Relaxed structures: Pnma PdSi(011) on P6/mmm La10Si8O3(10-10)

4 cells of PdSi(011) on 3 of La10Si8O3(10-10), with [100] along [1-210]; the film is strained by −0.5% and −2.3% in the plane and +1.5% along its normal. The learned potential PET-MAD placed the film on the substrate, for up to three pairs of terminations. DFT then relaxed up to 6 Å on each side of the interface, with the rest of the substrate held and the rest of the film rigid, and the same atoms of each slab alone.

The interface (60 La, 18 O, 64 Pd and 112 Si atoms), relaxed in r2SCAN+rVV10:
254
Lattice="0 10.943 0 -13.9877 0 0 0 0 43.2" pbc="T T F"
La -11.656 5.473 6.813
La -6.993 5.473 6.813
La -2.331 5.473 6.813
Si -11.659 2.28 6.932
Si -6.997 2.28 6.932
Si -2.334 2.28 6.932
Si -11.657 8.652 6.926
Si -6.995 8.652 6.926
Si -2.332 8.652 6.926
La -9.326 0.001 7.039
La -4.663 0.001 7.039
La -0.001 0.001 7.039
O -9.331 5.468 7.39
O -4.669 5.468 7.39
O -0.006 5.468 7.39
La -13.986 3.479 8.861
La -9.323 3.479 8.861
La -4.661 3.479 8.861
La -9.326 7.466 8.867
La -4.663 7.466 8.867
La -0.001 7.466 8.867
Si -11.656 1.182 8.988
Si -6.993 1.182 8.988
Si -2.331 1.182 8.988
Si -11.658 9.749 8.981
Si -6.995 9.749 8.981
Si -2.333 9.749 8.981
Si -11.661 5.471 10.064
Si -6.999 5.471 10.064
Si -2.336 5.471 10.064
La -9.326 10.942 10.917
La -4.664 10.942 10.917
La -0.001 10.942 10.917
La -11.656 2.736 11.674
O -9.325 2.736 11.674
La -6.994 2.736 11.674
O -4.663 2.736 11.674
La -2.331 2.736 11.674
O 0 2.736 11.674
La -11.656 8.207 11.674
O -9.325 8.207 11.674
La -6.994 8.207 11.674
O -4.663 8.207 11.674
La -2.331 8.207 11.674
O 0 8.207 11.674
La -9.325 5.471 12.43
La -4.663 5.471 12.43
La 0 5.471 12.43
Si -11.656 0 13.253
Si -6.994 0 13.253
Si -2.331 0 13.253
La -9.325 2.023 14.421
La -4.663 2.023 14.421
La 0 2.023 14.421
Si -11.656 4.281 14.35
Si -6.994 4.281 14.35
Si -2.331 4.281 14.35
Si -11.656 6.662 14.35
Si -6.994 6.662 14.35
Si -2.331 6.662 14.35
La -9.325 8.92 14.421
La -4.663 8.92 14.421
La 0 8.92 14.421
La -11.656 0 16.412
O -9.325 0 16.412
La -6.994 0 16.412
O -4.663 0 16.412
La -2.331 0 16.412
O 0 0 16.412
Si -11.656 3.091 16.412
Si -6.994 3.091 16.412
Si -2.331 3.091 16.412
La -9.325 5.471 16.412
La -4.663 5.471 16.412
La 0 5.471 16.412
Si -11.656 7.852 16.412
Si -6.994 7.852 16.412
Si -2.331 7.852 16.412
La -9.325 2.023 18.403
La -4.663 2.023 18.403
La 0 2.023 18.403
La -9.325 8.92 18.403
La -4.663 8.92 18.403
La 0 8.92 18.403
Si -11.656 4.281 18.474
Si -6.994 4.281 18.474
Si -2.331 4.281 18.474
Si -11.656 6.662 18.474
Si -6.994 6.662 18.474
Si -2.331 6.662 18.474
Si -6.985 0.007 19.523
Si -2.326 10.935 19.526
Si -11.677 0.023 19.58
La -0.033 5.443 20.341
La -9.291 5.463 20.326
La -4.657 5.491 20.35
O -9.361 2.744 20.767
O -13.952 8.304 20.773
O -9.361 8.348 20.799
O -4.644 8.329 20.921
O -13.949 2.694 20.962
O -4.675 2.679 21.002
La -2.328 2.709 21.107
La -7.029 2.783 21.125
La -11.667 8.001 21.247
La -7.019 8.212 21.176
La -2.275 8.193 21.21
La -11.627 2.87 21.29
La -9.364 10.904 21.771
La -13.968 0.013 21.861
La -4.659 10.906 21.884
Si -2.332 5.436 22.616
Si -6.956 5.537 22.655
Si -11.623 5.404 23.14
Si -7.089 1.181 23.536
Si -11.65 9.764 23.583
Si -2.401 1.196 23.765
Si -2.281 9.729 23.793
Si -7.003 9.759 23.774
La -4.691 3.23 23.931
Si -11.552 1.255 23.971
La -0.213 3.298 24.027
La -4.657 7.686 24.028
La -9.06 3.471 24.178
La -9.121 7.607 24.293
La -0.174 7.477 24.395
Si -2.388 5.42 24.931
Si -6.866 5.575 24.982
Si -4.48 10.758 25.15
Si -0.94 0.338 25.439
Si -7.957 0.493 25.608
Si -11.611 5.367 25.578
Si -11.498 10.403 25.78
Si -4.58 5.244 25.977
Pd -10.146 1.442 26.333
Pd -3.043 1.455 26.337
Pd -6.634 9.568 26.334
Pd -12.939 1.438 26.487
Pd -2.45 9.649 26.474
Pd -13.601 4.27 26.649
Pd -6.637 4.045 26.722
Pd -3.09 6.97 26.694
Pd -13.637 9.666 26.726
Pd -5.885 1.3 26.78
Pd -10.209 6.947 26.787
Pd -9.449 9.728 26.92
Pd -9.557 4.214 26.97
Pd -2.448 4.198 26.98
Pd -12.938 6.926 27.035
Pd -5.995 6.919 26.968
Si -11.594 3.202 27.441
Si -4.536 8.807 27.386
Si -8.077 2.324 27.474
Si -0.985 2.372 27.492
Si -4.513 3.122 27.549
Si -8.07 7.897 27.578
Si -1.062 7.862 27.582
Si -11.541 8.732 27.665
Si -2.516 0.45 28.49
Si -9.515 0.533 28.637
Si -6.019 10.591 28.562
Si -13.013 10.724 28.73
Si -5.978 5.139 28.753
Si -12.982 5.187 28.769
Si -9.439 5.942 28.756
Si -2.477 5.972 28.762
Pd -1.109 9.646 29.43
Pd -11.598 1.528 29.47
Pd -4.593 1.461 29.477
Pd -8.075 4.135 29.53
Pd -1.074 4.149 29.508
Pd -4.587 6.973 29.549
Pd -8.108 9.633 29.496
Pd -11.553 6.983 29.571
Pd -3.975 9.708 29.732
Pd -7.472 1.396 29.787
Pd -0.491 1.441 29.814
Pd -10.941 4.216 29.784
Pd -3.942 4.194 29.815
Pd -7.428 6.912 29.822
Pd -0.454 6.918 29.877
Pd -10.964 9.735 29.854
Si -9.541 2.407 30.622
Si -2.571 2.385 30.624
Si -13.033 3.224 30.63
Si -6.035 3.191 30.627
Si -9.518 7.916 30.648
Si -2.553 7.938 30.626
Si -13.055 8.739 30.636
Si -6.043 8.749 30.607
Si -11.12 0.513 31.708
Si -4.126 0.513 31.708
Si -7.626 5.143 31.709
Si -0.632 5.143 31.709
Si -11.12 5.985 31.708
Si -4.126 5.985 31.708
Si -7.626 10.614 31.709
Si -0.632 10.614 31.709
Pd -13.215 1.479 32.493
Pd -6.221 1.479 32.493
Pd -9.72 4.175 32.499
Pd -2.727 4.175 32.499
Pd -13.215 6.95 32.493
Pd -6.221 6.95 32.493
Pd -9.72 9.646 32.499
Pd -2.727 9.646 32.499
Pd -9.078 1.422 32.845
Pd -2.084 1.422 32.845
Pd -12.575 4.23 32.84
Pd -5.581 4.23 32.84
Pd -9.078 6.893 32.845
Pd -2.084 6.893 32.845
Pd -12.575 9.701 32.84
Pd -5.581 9.701 32.84
Si -11.183 2.422 33.635
Si -4.189 2.422 33.635
Si -7.685 3.232 33.635
Si -0.691 3.232 33.635
Si -11.183 7.894 33.635
Si -4.189 7.894 33.635
Si -7.685 8.703 33.635
Si -0.691 8.703 33.635
Si -12.685 0.498 34.775
Si -5.691 0.498 34.775
Si -9.187 5.157 34.781
Si -2.193 5.157 34.781
Si -12.685 5.97 34.775
Si -5.691 5.97 34.775
Si -9.187 10.629 34.781
Si -2.193 10.629 34.781
Pd -7.777 1.521 35.449
Pd -0.783 1.521 35.449
Pd -11.275 4.135 35.447
Pd -4.281 4.135 35.447
Pd -7.777 6.993 35.449
Pd -0.783 6.993 35.449
Pd -11.275 9.607 35.447
Pd -4.281 9.607 35.447
Pd -10.582 1.457 35.73
Pd -3.588 1.457 35.73
Pd -7.081 4.197 35.729
Pd -0.088 4.197 35.729
Pd -10.582 6.929 35.73
Pd -3.588 6.929 35.73
Pd -7.081 9.668 35.729
Pd -0.088 9.668 35.729
Si -12.701 2.355 36.503
Si -5.707 2.355 36.503
Si -9.206 3.297 36.499
Si -2.212 3.297 36.499
Si -12.701 7.826 36.503
Si -5.707 7.826 36.503
Si -9.206 8.769 36.499
Si -2.212 8.769 36.499

The strained slab of Pnma PdSi(011) alone (64 Pd and 64 Si atoms), relaxed in r2SCAN+rVV10:
128
Lattice="0 10.943 0 -13.9877 0 0 0 0 24" pbc="T T F"
Si -7.964 0.561 6.575
Si -0.971 0.561 6.575
Si -11.461 5.101 6.575
Si -4.468 5.101 6.576
Si -7.964 6.032 6.575
Si -0.971 6.032 6.575
Si -11.461 10.572 6.575
Si -4.467 10.572 6.575
Pd -10.077 1.461 7.422
Pd -3.083 1.461 7.422
Pd -13.574 4.2 7.422
Pd -6.58 4.2 7.422
Pd -10.077 6.933 7.422
Pd -3.083 6.933 7.422
Pd -13.574 9.671 7.422
Pd -6.58 9.671 7.422
Pd -12.872 1.4 7.669
Pd -5.878 1.4 7.669
Pd -9.375 4.261 7.668
Pd -2.381 4.261 7.668
Pd -12.872 6.872 7.669
Pd -5.878 6.872 7.669
Pd -9.375 9.732 7.668
Pd -2.381 9.732 7.668
Si -7.973 2.423 8.338
Si -0.979 2.423 8.338
Si -11.47 3.238 8.338
Si -4.476 3.238 8.338
Si -7.973 7.894 8.338
Si -0.979 7.894 8.338
Si -11.47 8.71 8.338
Si -4.476 8.71 8.338
Si -9.444 0.475 9.495
Si -2.45 0.475 9.495
Si -12.94 5.186 9.496
Si -5.947 5.185 9.496
Si -9.443 5.947 9.495
Si -2.45 5.947 9.495
Si -12.94 10.657 9.495
Si -5.947 10.657 9.495
Pd -11.529 1.497 10.322
Pd -4.535 1.497 10.322
Pd -8.032 4.164 10.322
Pd -1.039 4.164 10.322
Pd -11.529 6.968 10.322
Pd -4.535 6.968 10.322
Pd -8.033 9.635 10.322
Pd -1.039 9.635 10.322
Pd -7.422 1.435 10.636
Pd -0.428 1.435 10.636
Pd -10.918 4.226 10.637
Pd -3.924 4.226 10.637
Pd -7.422 6.906 10.635
Pd -0.428 6.906 10.636
Pd -10.918 9.697 10.637
Pd -3.924 9.697 10.637
Si -9.499 2.429 11.45
Si -2.505 2.429 11.45
Si -12.997 3.232 11.447
Si -6.003 3.232 11.447
Si -9.499 7.901 11.45
Si -2.505 7.901 11.45
Si -12.997 8.704 11.447
Si -6.003 8.703 11.447
Si -11.078 0.516 12.526
Si -4.084 0.516 12.526
Si -7.584 5.146 12.527
Si -0.591 5.146 12.527
Si -11.078 5.987 12.526
Si -4.084 5.987 12.526
Si -7.584 10.617 12.527
Si -0.591 10.617 12.527
Pd -13.173 1.482 13.312
Pd -6.179 1.482 13.312
Pd -9.678 4.178 13.318
Pd -2.685 4.178 13.318
Pd -13.173 6.953 13.312
Pd -6.179 6.953 13.312
Pd -9.678 9.649 13.318
Pd -2.685 9.649 13.318
Pd -9.036 1.425 13.663
Pd -2.042 1.425 13.663
Pd -12.533 4.233 13.658
Pd -5.539 4.233 13.658
Pd -9.036 6.896 13.663
Pd -2.042 6.896 13.663
Pd -12.533 9.704 13.658
Pd -5.539 9.704 13.658
Si -11.141 2.425 14.453
Si -4.147 2.425 14.453
Si -7.643 3.235 14.454
Si -0.649 3.235 14.454
Si -11.141 7.897 14.453
Si -4.147 7.897 14.453
Si -7.643 8.706 14.454
Si -0.649 8.706 14.454
Si -12.643 0.501 15.593
Si -5.649 0.501 15.593
Si -9.145 5.16 15.599
Si -2.151 5.16 15.599
Si -12.643 5.973 15.593
Si -5.649 5.973 15.593
Si -9.145 10.632 15.599
Si -2.151 10.632 15.599
Pd -7.735 1.524 16.267
Pd -0.741 1.524 16.267
Pd -11.233 4.138 16.265
Pd -4.239 4.138 16.265
Pd -7.735 6.996 16.267
Pd -0.741 6.996 16.267
Pd -11.233 9.61 16.265
Pd -4.239 9.61 16.265
Pd -10.54 1.46 16.548
Pd -3.546 1.46 16.548
Pd -7.04 4.2 16.548
Pd -0.046 4.2 16.548
Pd -10.54 6.931 16.548
Pd -3.546 6.931 16.548
Pd -7.04 9.671 16.548
Pd -0.046 9.671 16.548
Si -12.659 2.358 17.321
Si -5.666 2.358 17.321
Si -9.164 3.3 17.317
Si -2.17 3.3 17.317
Si -12.659 7.829 17.321
Si -5.666 7.829 17.321
Si -9.164 8.772 17.317
Si -2.17 8.772 17.317

The interface (60 La, 18 O, 64 Pd and 112 Si atoms), relaxed in r2SCAN+rVV10:
254
Lattice="0 10.943 0 -13.9877 0 0 0 0 43.2" pbc="T T F"
Si -11.664 1.174 6.902
Si -7.001 1.174 6.902
Si -2.339 1.174 6.902
La -13.981 7.531 6.939
La -9.319 7.531 6.939
La -4.656 7.531 6.939
Si -11.661 9.74 6.883
Si -6.998 9.74 6.883
Si -2.336 9.74 6.883
La -9.328 3.403 6.953
La -4.665 3.403 6.953
La -0.003 3.403 6.953
Si -11.668 5.46 7.793
Si -7.005 5.46 7.793
Si -2.343 5.46 7.793
La -9.329 10.933 8.575
La -4.666 10.933 8.575
La -0.004 10.933 8.575
O -9.329 2.969 9.294
O -4.667 2.969 9.294
O -0.004 2.969 9.294
O -9.325 7.975 9.28
O -4.663 7.975 9.28
O 0 7.975 9.28
La -11.663 2.675 9.576
La -7.001 2.675 9.576
La -2.338 2.675 9.576
La -11.658 8.261 9.571
La -6.996 8.261 9.571
La -2.333 8.261 9.571
La -9.327 5.471 10.253
La -4.664 5.471 10.253
La -0.002 5.471 10.253
Si -11.664 10.94 11.127
Si -7.002 10.94 11.127
Si -2.339 10.94 11.127
Si -11.656 4.281 12.219
Si -6.994 4.281 12.219
Si -2.331 4.281 12.219
Si -11.656 6.662 12.219
Si -6.994 6.662 12.219
Si -2.331 6.662 12.219
La -9.325 2.023 12.29
La -4.663 2.023 12.29
La 0 2.023 12.29
La -9.325 8.92 12.29
La -4.663 8.92 12.29
La 0 8.92 12.29
La -11.656 0 14.281
O -9.325 0 14.281
La -6.994 0 14.281
O -4.663 0 14.281
La -2.331 0 14.281
O 0 0 14.281
Si -11.656 3.091 14.281
Si -6.994 3.091 14.281
Si -2.331 3.091 14.281
La -9.325 5.471 14.281
La -4.663 5.471 14.281
La 0 5.471 14.281
Si -11.656 7.852 14.281
Si -6.994 7.852 14.281
Si -2.331 7.852 14.281
La -9.325 2.023 16.272
La -4.663 2.023 16.272
La 0 2.023 16.272
Si -11.656 4.281 16.343
Si -6.994 4.281 16.343
Si -2.331 4.281 16.343
Si -11.656 6.662 16.343
Si -6.994 6.662 16.343
Si -2.331 6.662 16.343
La -9.325 8.92 16.272
La -4.663 8.92 16.272
La 0 8.92 16.272
Si -11.656 0 17.44
Si -6.994 0 17.44
Si -2.331 0 17.44
La -9.325 5.471 18.262
La -4.663 5.471 18.262
La 0 5.471 18.262
La -11.656 2.736 19.019
O -9.325 2.736 19.019
La -6.994 2.736 19.019
O -4.663 2.736 19.019
La -2.331 2.736 19.019
O 0 2.736 19.019
La -11.656 8.207 19.019
O -9.325 8.207 19.019
La -6.994 8.207 19.019
O -4.663 8.207 19.019
La -2.331 8.207 19.019
O 0 8.207 19.019
La -9.333 -0.001 19.791
La -4.662 -0.001 19.816
La -0.018 0.011 19.812
Si -11.668 5.492 20.503
Si -6.984 5.485 20.482
Si -2.341 5.461 20.503
Si -11.673 9.818 21.625
Si -11.711 1.19 21.67
Si -7.047 1.159 21.696
Si -2.324 1.171 21.759
La -13.984 3.536 21.823
La -9.305 3.55 21.767
La -4.679 3.557 21.843
La -9.317 7.39 21.799
La -4.665 7.427 21.786
La -0.036 7.379 21.806
Si -7.004 9.745 21.758
Si -2.327 9.757 21.751
O -9.301 5.478 23.104
O -4.67 5.53 23.06
O -0.023 5.456 23.123
Si -11.677 8.525 23.513
Si -11.499 2.499 23.573
Si -6.928 2.365 23.707
La -4.729 0.079 23.829
Si -2.509 2.32 23.806
Si -6.832 8.617 23.842
Si -2.574 8.574 23.811
La -9.32 10.873 23.86
La -0.019 10.887 23.878
La -11.643 5.508 24.047
La -6.977 5.505 24.024
La -2.368 5.436 24.053
Si -4.742 8.369 25.228
Si -4.815 3.172 25.334
Si -8.322 7.899 25.633
Si -1.133 7.895 25.619
Si -8.241 2.399 25.669
Si -1.131 2.498 25.669
Si -11.802 3.063 25.807
Si -11.738 8.774 25.785
Pd -3.309 1.488 26.337
Pd -6.789 9.678 26.271
Pd -2.698 9.64 26.36
Pd -10.319 1.376 26.602
Pd -13.846 4.23 26.642
Pd -10.357 6.92 26.6
Pd -3.401 6.902 26.584
Pd -6.107 1.489 26.741
Pd -6.893 4.157 26.666
Pd -13.869 9.658 26.71
Pd -9.697 4.108 26.815
Pd -13.168 6.977 26.834
Pd -6.2 6.959 26.821
Pd -13.22 1.458 26.92
Pd -2.684 4.143 26.891
Pd -9.64 9.6 26.874
Si -4.712 10.581 27.348
Si -1.379 0.458 27.439
Si -8.158 0.442 27.458
Si -11.749 5.139 27.509
Si -4.789 5.097 27.455
Si -8.28 5.958 27.474
Si -1.3 6.002 27.495
Si -11.75 10.6 27.552
Si -6.246 8.748 28.536
Si -2.793 2.374 28.608
Si -2.772 8.002 28.591
Si -9.729 2.412 28.691
Si -6.222 3.142 28.691
Si -13.243 3.221 28.73
Si -9.729 7.884 28.722
Si -13.229 8.668 28.778
Pd -4.834 6.911 29.427
Pd -11.839 1.4 29.51
Pd -4.845 1.381 29.505
Pd -8.312 4.215 29.468
Pd -1.353 4.213 29.498
Pd -11.833 6.863 29.505
Pd -8.325 9.703 29.491
Pd -1.347 9.707 29.464
Pd -7.683 6.963 29.749
Pd -7.704 1.461 29.788
Pd -0.734 1.473 29.751
Pd -11.189 4.147 29.779
Pd -4.208 4.151 29.755
Pd -0.743 6.95 29.776
Pd -11.186 9.623 29.808
Pd -4.228 9.63 29.751
Si -9.785 0.489 30.617
Si -2.806 0.478 30.584
Si -13.301 5.147 30.604
Si -6.272 5.162 30.584
Si -9.757 5.951 30.593
Si -2.826 5.97 30.582
Si -13.296 10.625 30.619
Si -6.303 10.593 30.598
Si -11.376 2.396 31.678
Si -4.382 2.396 31.678
Si -7.875 3.238 31.677
Si -0.881 3.238 31.677
Si -11.376 7.868 31.678
Si -4.382 7.868 31.678
Si -7.875 8.71 31.677
Si -0.881 8.71 31.677
Pd -13.47 1.428 32.468
Pd -6.476 1.428 32.468
Pd -9.971 4.204 32.462
Pd -2.977 4.204 32.462
Pd -13.47 6.899 32.468
Pd -6.476 6.899 32.468
Pd -9.971 9.675 32.462
Pd -2.977 9.675 32.462
Pd -9.33 1.483 32.808
Pd -2.337 1.483 32.808
Pd -12.828 4.147 32.813
Pd -5.834 4.147 32.813
Pd -9.33 6.955 32.808
Pd -2.337 6.955 32.808
Pd -12.828 9.618 32.813
Pd -5.834 9.618 32.813
Si -11.435 0.485 33.604
Si -4.441 0.485 33.604
Si -7.939 5.147 33.603
Si -0.945 5.147 33.603
Si -11.435 5.957 33.604
Si -4.441 5.957 33.604
Si -7.939 10.619 33.603
Si -0.945 10.619 33.603
Si -12.936 2.411 34.749
Si -5.942 2.411 34.749
Si -9.441 3.223 34.743
Si -2.447 3.223 34.743
Si -12.936 7.882 34.749
Si -5.942 7.882 34.749
Si -9.441 8.695 34.743
Si -2.447 8.695 34.743
Pd -8.03 1.389 35.415
Pd -1.036 1.389 35.415
Pd -11.526 4.246 35.417
Pd -4.532 4.246 35.417
Pd -8.03 6.86 35.415
Pd -1.036 6.86 35.415
Pd -11.526 9.718 35.417
Pd -4.532 9.718 35.417
Pd -10.831 1.45 35.698
Pd -3.837 1.45 35.698
Pd -7.338 4.182 35.698
Pd -0.344 4.182 35.698
Pd -10.831 6.922 35.698
Pd -3.837 6.922 35.698
Pd -7.338 9.653 35.698
Pd -0.344 9.653 35.698
Si -12.955 0.551 36.468
Si -5.961 0.551 36.468
Si -9.457 5.08 36.471
Si -2.463 5.08 36.471
Si -12.955 6.022 36.468
Si -5.961 6.022 36.468
Si -9.457 10.551 36.471
Si -2.463 10.551 36.471

The interface (60 La, 18 O, 64 Pd and 112 Si atoms), relaxed in r2SCAN+rVV10:
254
Lattice="0 10.943 0 -13.9877 0 0 0 0 44.8" pbc="T T F"
La -11.652 8.602 6.949
La -6.989 8.602 6.949
La -2.327 8.602 6.949
O -13.982 8.011 7.121
O -9.319 8.011 7.121
O -4.657 8.011 7.121
La -13.982 5.757 7.729
La -9.319 5.757 7.729
La -4.657 5.757 7.729
Si -11.665 0.007 8.644
Si -7.002 0.007 8.644
Si -2.34 0.007 8.644
Si -11.654 4.306 9.353
Si -6.992 4.306 9.353
Si -2.329 4.306 9.353
La -9.326 1.981 9.521
La -4.663 1.981 9.521
La -0.001 1.981 9.521
Si -11.651 6.714 9.485
Si -6.988 6.714 9.485
Si -2.326 6.714 9.485
La -13.986 8.977 9.673
La -9.323 8.977 9.673
La -4.661 8.977 9.673
Si -11.656 3.156 11.487
Si -6.994 3.156 11.487
Si -2.331 3.156 11.487
La -9.324 5.479 11.545
La -4.662 5.479 11.545
La 0.001 5.479 11.545
Si -11.655 7.87 11.593
Si -6.993 7.87 11.593
Si -2.33 7.87 11.593
La -11.659 0.04 11.663
La -6.997 0.04 11.663
La -2.334 0.04 11.663
O -9.326 0.056 11.677
O -4.663 0.056 11.677
O -0.001 0.056 11.677
La -9.325 2.023 13.55
La -4.663 2.023 13.55
La 0 2.023 13.55
Si -11.656 4.281 13.621
Si -6.994 4.281 13.621
Si -2.331 4.281 13.621
Si -11.656 6.662 13.621
Si -6.994 6.662 13.621
Si -2.331 6.662 13.621
La -9.325 8.92 13.55
La -4.663 8.92 13.55
La 0 8.92 13.55
Si -11.656 0 14.718
Si -6.994 0 14.718
Si -2.331 0 14.718
La -9.325 5.471 15.541
La -4.663 5.471 15.541
La 0 5.471 15.541
La -11.656 2.736 16.298
O -9.325 2.736 16.298
La -6.994 2.736 16.298
O -4.663 2.736 16.298
La -2.331 2.736 16.298
O 0 2.736 16.298
La -11.656 8.207 16.298
O -9.325 8.207 16.298
La -6.994 8.207 16.298
O -4.663 8.207 16.298
La -2.331 8.207 16.298
O 0 8.207 16.298
La -9.325 0 17.055
La -4.663 0 17.055
La 0 0 17.055
Si -11.656 5.471 17.878
Si -6.994 5.471 17.878
Si -2.331 5.471 17.878
Si -11.656 1.19 18.974
Si -6.994 1.19 18.974
Si -2.331 1.19 18.974
La -9.325 3.448 19.046
La -4.663 3.448 19.046
La 0 3.448 19.046
La -9.325 7.495 19.046
La -4.663 7.495 19.046
La 0 7.495 19.046
Si -11.656 9.752 18.974
Si -6.994 9.752 18.974
Si -2.331 9.752 18.974
O -13.979 5.323 20.586
O -9.342 5.339 20.6
O -4.652 5.32 20.59
Si -2.325 2.428 20.947
Si -11.648 2.389 20.995
Si -6.989 2.372 21.011
La -6.994 5.578 21.094
La -2.323 5.596 21.126
Si -11.65 8.619 21.076
Si -6.992 8.617 21.1
Si -2.331 8.614 21.061
La -13.984 10.913 21.08
La -9.318 10.912 21.119
La -4.668 10.915 21.097
La -11.661 5.592 21.155
La -13.977 3.521 22.855
La -9.314 3.476 22.929
La -4.666 3.516 22.864
Si -11.686 1.224 23.036
Si -2.327 1.285 22.957
Si -6.964 1.224 23.079
Si -2.305 9.828 23.124
Si -11.671 9.794 23.174
Si -6.971 9.8 23.218
Si -6.881 5.643 24.026
Si -2.256 5.896 24.037
La -9.273 7.625 24.029
Si -11.756 5.686 24.157
La -4.627 7.717 24.154
La -13.905 7.784 24.272
La -0.164 0.427 24.931
La -9.397 0.308 24.958
La -4.416 0.42 24.971
O -9.346 2.694 25.025
O -4.635 2.785 25.03
O -0.024 2.758 25.017
La -11.712 3.114 25.738
La -2.314 3.444 25.673
La -6.93 3.076 25.81
Si -6.639 6.407 26.255
Si -2.29 6.503 26.436
Si -12.417 5.965 26.599
Si -9.031 6.643 26.942
Pd -4.422 7.588 27.245
Si -2.151 1.094 27.336
Si -12.478 0.269 27.378
Pd -0.095 7.656 27.354
Si -5.857 0.45 27.498
Pd -11.189 7.787 27.546
Si -9.126 1.28 27.72
Pd -0.661 5.019 27.83
Pd -7.707 4.964 28.113
Pd -4.255 2.198 28.191
Pd -3.469 5.041 28.241
Si -2.298 8.358 28.193
Pd -0.73 10.262 28.15
Pd -0.06 2.095 28.332
Pd -10.563 5.076 28.267
Pd -7.033 7.611 28.336
Pd -3.582 10.381 28.278
Pd -11.286 2.19 28.419
Pd -7.803 10.351 28.385
Pd -10.571 10.391 28.547
Pd -7.047 2.239 28.721
Si -12.692 4.12 28.849
Si -9.205 8.438 28.824
Si -5.539 4.14 28.92
Si -12.691 9.124 28.905
Si -5.572 9.323 28.937
Si -2.073 3.259 28.962
Si -9.169 3.305 29.094
Si -3.354 6.873 29.908
Si -0.067 6.028 29.981
Si -10.582 6.792 30.023
Si -0.035 0.406 30.191
Si -3.5 1.194 30.192
Si -6.997 5.948 30.18
Si -6.983 0.427 30.358
Si -10.496 1.189 30.397
Pd -2.107 4.945 30.916
Pd -5.547 7.728 30.878
Pd -12.636 2.257 31.005
Pd -5.536 2.276 31.045
Pd -9.132 4.955 30.961
Pd -12.646 7.732 30.97
Pd -2.11 10.37 31.01
Pd -9.086 10.343 31.076
Pd -1.474 2.218 31.224
Pd -12.004 5.017 31.156
Pd -4.946 5.028 31.219
Pd -8.454 2.226 31.349
Pd -8.487 7.633 31.3
Pd -11.977 10.422 31.319
Pd -4.935 10.417 31.28
Pd -1.47 7.6 31.367
Si -0.068 4.045 32.039
Si -3.539 8.593 32.042
Si -10.585 3.234 32.091
Si -3.522 3.229 32.093
Si -7.013 4.038 32.079
Si -10.585 8.601 32.091
Si -7.012 9.39 32.105
Si -0.086 9.443 32.081
Si -8.615 0.428 33.17
Si -1.621 0.428 33.17
Si -12.108 1.27 33.169
Si -5.114 1.27 33.169
Si -8.615 5.899 33.17
Si -1.621 5.899 33.17
Si -12.108 6.741 33.169
Si -5.114 6.741 33.169
Pd -7.21 2.235 33.954
Pd -0.216 2.235 33.954
Pd -10.709 4.931 33.96
Pd -3.715 4.931 33.96
Pd -7.21 7.707 33.954
Pd -0.216 7.707 33.954
Pd -10.709 10.402 33.96
Pd -3.715 10.402 33.96
Pd -10.067 2.178 34.305
Pd -3.073 2.178 34.305
Pd -13.563 4.986 34.3
Pd -6.569 4.986 34.3
Pd -10.067 7.65 34.305
Pd -3.073 7.65 34.305
Pd -13.563 10.457 34.3
Pd -6.569 10.457 34.3
Si -12.172 3.179 35.095
Si -5.178 3.179 35.095
Si -8.674 3.988 35.096
Si -1.68 3.988 35.096
Si -12.172 8.65 35.095
Si -5.178 8.65 35.095
Si -8.674 9.46 35.096
Si -1.68 9.46 35.096
Si -10.175 0.442 36.241
Si -3.181 0.442 36.241
Si -13.674 1.255 36.235
Si -6.68 1.255 36.235
Si -10.175 5.913 36.241
Si -3.181 5.913 36.241
Si -13.674 6.726 36.235
Si -6.68 6.726 36.235
Pd -8.765 2.278 36.91
Pd -1.772 2.278 36.91
Pd -12.263 4.892 36.907
Pd -5.269 4.892 36.907
Pd -8.765 7.749 36.91
Pd -1.772 7.749 36.91
Pd -12.263 10.363 36.907
Pd -5.269 10.363 36.907
Pd -11.571 2.213 37.19
Pd -4.577 2.213 37.19
Pd -8.07 4.953 37.19
Pd -1.076 4.953 37.19
Pd -11.571 7.685 37.19
Pd -4.577 7.685 37.19
Pd -8.07 10.425 37.19
Pd -1.076 10.425 37.19
Si -13.69 3.111 37.963
Si -6.696 3.111 37.963
Si -10.194 4.054 37.959
Si -3.2 4.054 37.959
Si -13.69 8.583 37.963
Si -6.696 8.583 37.963
Si -10.194 9.525 37.959
Si -3.2 9.525 37.959
